Relaxed structures from a DFT study of Al(N(CH3)2)2Cp adsorbed on Al/Ir-terminated IrAl(110)

They can include metastable forms and reference structures, such as a clean host or a free molecule. Learned potentials proposed many of the starting structures, and made any amorphous part.

A slab (Al57C9H17Ir56N2), relaxed in rev-vdW-DF2 with the first 56 atoms held:
141
Lattice="14.7277 0 0 -4.9092 12.1497 0 0 0 25" pbc="T T F"
Al 3.682 0 6
Al 11.046 0 6
Ir 1.227 0.868 6
Ir 8.591 0.868 6
Al 6.137 1.736 6
Al 13.5 1.736 6
Ir 3.682 2.603 6
Ir 11.046 2.603 6
Al 1.227 3.471 6
Al 8.591 3.471 6
Ir -1.227 4.339 6
Ir 6.137 4.339 6
Al 3.682 5.207 6
Al 11.046 5.207 6
Ir 1.227 6.075 6
Ir 8.591 6.075 6
Al -1.227 6.943 6
Al 6.137 6.943 6
Ir 3.682 7.811 6
Ir 11.046 7.811 6
Al 1.227 8.678 6
Al 8.591 8.678 6
Ir -1.227 9.546 6
Ir 6.137 9.546 6
Al -3.682 10.414 6
Al 3.682 10.414 6
Ir 1.227 11.282 6
Ir 8.591 11.282 6
Al 0 0 8.126
Al 7.364 0 8.126
Ir 4.909 0.868 8.126
Ir 12.273 0.868 8.126
Al 2.455 1.736 8.126
Al 9.819 1.736 8.126
Ir 0 2.603 8.126
Ir 7.364 2.603 8.126
Al 4.909 3.471 8.126
Al 12.273 3.471 8.126
Ir 2.455 4.339 8.126
Ir 9.819 4.339 8.126
Al 0 5.207 8.126
Al 7.364 5.207 8.126
Ir -2.455 6.075 8.126
Ir 4.909 6.075 8.126
Al 2.455 6.943 8.126
Al 9.819 6.943 8.126
Ir 0 7.811 8.126
Ir 7.364 7.811 8.126
Al -2.455 8.678 8.126
Al 4.909 8.678 8.126
Ir 2.455 9.546 8.126
Ir 9.819 9.546 8.126
Al 0 10.414 8.126
Al 7.364 10.414 8.126
Ir -2.455 11.282 8.126
Ir 4.909 11.282 8.126
Ir 1.238 0.863 10.189
Ir 8.582 0.87 10.191
Ir 3.681 2.609 10.191
Ir 11.018 2.631 10.21
Ir 6.138 4.337 10.2
Ir -1.242 4.375 10.21
Ir 1.226 6.083 10.195
Ir 8.605 6.054 10.233
Al 6.129 6.932 10.25
Ir 3.684 7.805 10.196
Ir -1.225 9.547 10.195
Ir 6.137 9.527 10.189
Ir 1.227 11.278 10.191
Ir 8.614 11.252 10.205
Al 3.691 0.006 10.262
Al 6.13 1.732 10.263
Al 13.507 1.732 10.254
Al 1.231 3.474 10.255
Al 8.578 3.463 10.286
Al 3.681 5.207 10.267
Al 11.042 5.21 10.287
Al -1.219 6.951 10.291
Ir 11.046 7.813 10.253
Al 1.233 8.681 10.262
Al 8.598 8.68 10.308
Al -3.678 10.416 10.303
Al 3.681 10.409 10.259
Al 6.133 12.145 10.252
Ir 12.268 0.856 12.247
Ir 4.912 0.872 12.275
Ir 0.028 2.619 12.26
Ir 7.331 2.583 12.282
Ir 2.46 4.335 12.269
Ir 4.911 6.082 12.27
Ir 0.031 7.833 12.286
Ir 7.355 7.816 12.328
Ir 2.46 9.543 12.271
Ir -2.414 11.316 12.281
Ir 4.882 11.278 12.264
Al 0.02 0.049 12.434
Al 9.796 1.696 12.44
Al 12.328 3.401 12.37
Ir 9.839 4.339 12.398
Al 0.043 5.223 12.448
Ir 12.248 6.032 12.403
Al -2.422 8.713 12.402
Ir 9.801 9.591 12.44
Al 7.298 10.415 12.401
Al 2.476 1.753 12.532
Al 4.892 3.465 12.515
Al 7.348 5.212 12.454
Al 2.475 6.946 12.509
Al 9.808 6.958 12.481
Al 4.909 8.684 12.523
Al 0.03 10.437 12.53
Al 2.432 12.134 12.527
C 10.789 4.175 14.397
C 12.021 5.034 14.39
C 9.641 5.053 14.483
C 11.595 6.418 14.46
Al 8.491 7.965 14.546
C 10.093 6.484 14.709
N 9.537 9.612 14.686
H 10.814 3.187 14.864
H -1.791 4.685 14.872
H 7.662 10.645 14.872
H 8.72 4.713 14.965
H -2.481 7.132 14.966
H 9.099 11.69 15.029
H 5.738 7.023 15.129
H -3.227 8.892 15.075
H -3.398 10.653 15.181
C 8.696 10.685 15.255
C -3.899 9.693 15.395
H 9.953 6.726 15.786
C 6.119 7.289 16.126
N 7.516 7.667 16.057
H 8.641 10.574 16.354
H 5.483 8.108 16.526
H 10.674 9.614 16.488
H 5.971 6.413 16.79
H 9.122 8.208 17.329
C 8.049 7.958 17.372
H 7.532 8.813 17.861
H 7.941 7.091 18.056

A slab (Al57C9H17Ir56N2), relaxed in rev-vdW-DF2 with the first 56 atoms held:
141
Lattice="14.7277 0 0 -4.9092 12.1497 0 0 0 25" pbc="T T F"
Al 3.682 0 6
Al 11.046 0 6
Ir 1.227 0.868 6
Ir 8.591 0.868 6
Al 6.137 1.736 6
Al 13.5 1.736 6
Ir 3.682 2.603 6
Ir 11.046 2.603 6
Al 1.227 3.471 6
Al 8.591 3.471 6
Ir -1.227 4.339 6
Ir 6.137 4.339 6
Al 3.682 5.207 6
Al 11.046 5.207 6
Ir 1.227 6.075 6
Ir 8.591 6.075 6
Al -1.227 6.943 6
Al 6.137 6.943 6
Ir 3.682 7.811 6
Ir 11.046 7.811 6
Al 1.227 8.678 6
Al 8.591 8.678 6
Ir -1.227 9.546 6
Ir 6.137 9.546 6
Al -3.682 10.414 6
Al 3.682 10.414 6
Ir 1.227 11.282 6
Ir 8.591 11.282 6
Al 0 0 8.126
Al 7.364 0 8.126
Ir 4.909 0.868 8.126
Ir 12.273 0.868 8.126
Al 2.455 1.736 8.126
Al 9.819 1.736 8.126
Ir 0 2.603 8.126
Ir 7.364 2.603 8.126
Al 4.909 3.471 8.126
Al 12.273 3.471 8.126
Ir 2.455 4.339 8.126
Ir 9.819 4.339 8.126
Al 0 5.207 8.126
Al 7.364 5.207 8.126
Ir -2.455 6.075 8.126
Ir 4.909 6.075 8.126
Al 2.455 6.943 8.126
Al 9.819 6.943 8.126
Ir 0 7.811 8.126
Ir 7.364 7.811 8.126
Al -2.455 8.678 8.126
Al 4.909 8.678 8.126
Ir 2.455 9.546 8.126
Ir 9.819 9.546 8.126
Al 0 10.414 8.126
Al 7.364 10.414 8.126
Ir -2.455 11.282 8.126
Ir 4.909 11.282 8.126
Ir 1.234 0.871 10.192
Ir 8.599 0.871 10.197
Ir 3.685 2.602 10.194
Ir 11.044 2.607 10.196
Ir 6.128 4.343 10.198
Ir -1.252 4.369 10.225
Ir 1.215 6.09 10.179
Ir 8.586 6.072 10.198
Ir 3.681 7.807 10.186
Ir 11.062 7.77 10.233
Al 1.249 8.694 10.247
Ir -1.223 9.533 10.182
Ir 6.144 9.544 10.198
Ir 1.227 11.281 10.191
Ir 8.596 11.284 10.195
Al 6.134 1.73 10.272
Al 13.506 1.734 10.264
Al 1.231 3.482 10.267
Al 8.577 3.467 10.255
Al 3.665 5.218 10.268
Al 11.046 5.205 10.308
Al -1.252 6.932 10.28
Al 6.125 6.94 10.278
Al 8.592 8.681 10.266
Al -3.669 10.414 10.266
Al 3.691 10.416 10.25
Al -1.218 12.136 10.27
Al 6.142 12.148 10.268
Ir 0.034 7.847 12.246
Ir 2.471 9.544 12.242
Ir 4.91 0.836 12.281
Ir 12.281 0.856 12.275
Ir -0.001 2.609 12.264
Ir 7.36 2.609 12.275
Ir 9.771 4.308 12.264
Ir 2.463 4.373 12.275
Ir 4.851 6.082 12.287
Ir 7.358 7.814 12.278
Ir 9.828 9.55 12.264
Ir -2.423 11.28 12.274
Ir 4.911 11.275 12.268
Al 12.264 3.433 12.421
Al 0.044 5.24 12.415
Al 9.787 6.953 12.432
Al 0.025 0.003 12.492
Al 9.812 1.708 12.51
Al 2.458 1.757 12.477
Al 4.907 3.449 12.49
Al 7.309 5.214 12.504
Ir 12.267 6.075 12.498
Al -2.414 8.716 12.46
Al 4.891 8.661 12.475
Al 7.37 10.412 12.506
Al 2.446 12.146 12.458
Al 0.016 10.413 12.929
Al 2.418 6.946 12.984
H 10.858 5.154 14.671
C 11.555 5.996 14.708
Al 0.286 8.079 14.655
C -1.758 5.83 14.813
H -1.297 4.842 14.867
N 2.039 7.17 15.008
N 0.193 10.051 14.963
H 2.29 10.421 14.977
H 1.067 5.272 15.183
H 3.411 8.791 15.182
H -1.917 10.233 15.222
C 11.207 7.225 15.42
H 10.196 7.624 15.509
C 1.389 10.7 15.542
H 1.289 11.799 15.481
H 2.789 5.264 15.598
C -1.194 6.974 15.617
H -0.99 11.705 15.57
C 1.86 5.857 15.671
H 4.049 7.216 15.699
C 3.151 7.859 15.7
C -0.985 10.605 15.668
C -2.4 7.744 15.989
H -0.639 6.585 16.491
H -2.391 8.621 16.631
H 1.523 10.424 16.603
H 1.606 5.983 16.739
H 2.89 8.09 16.748
H -0.962 10.35 16.744
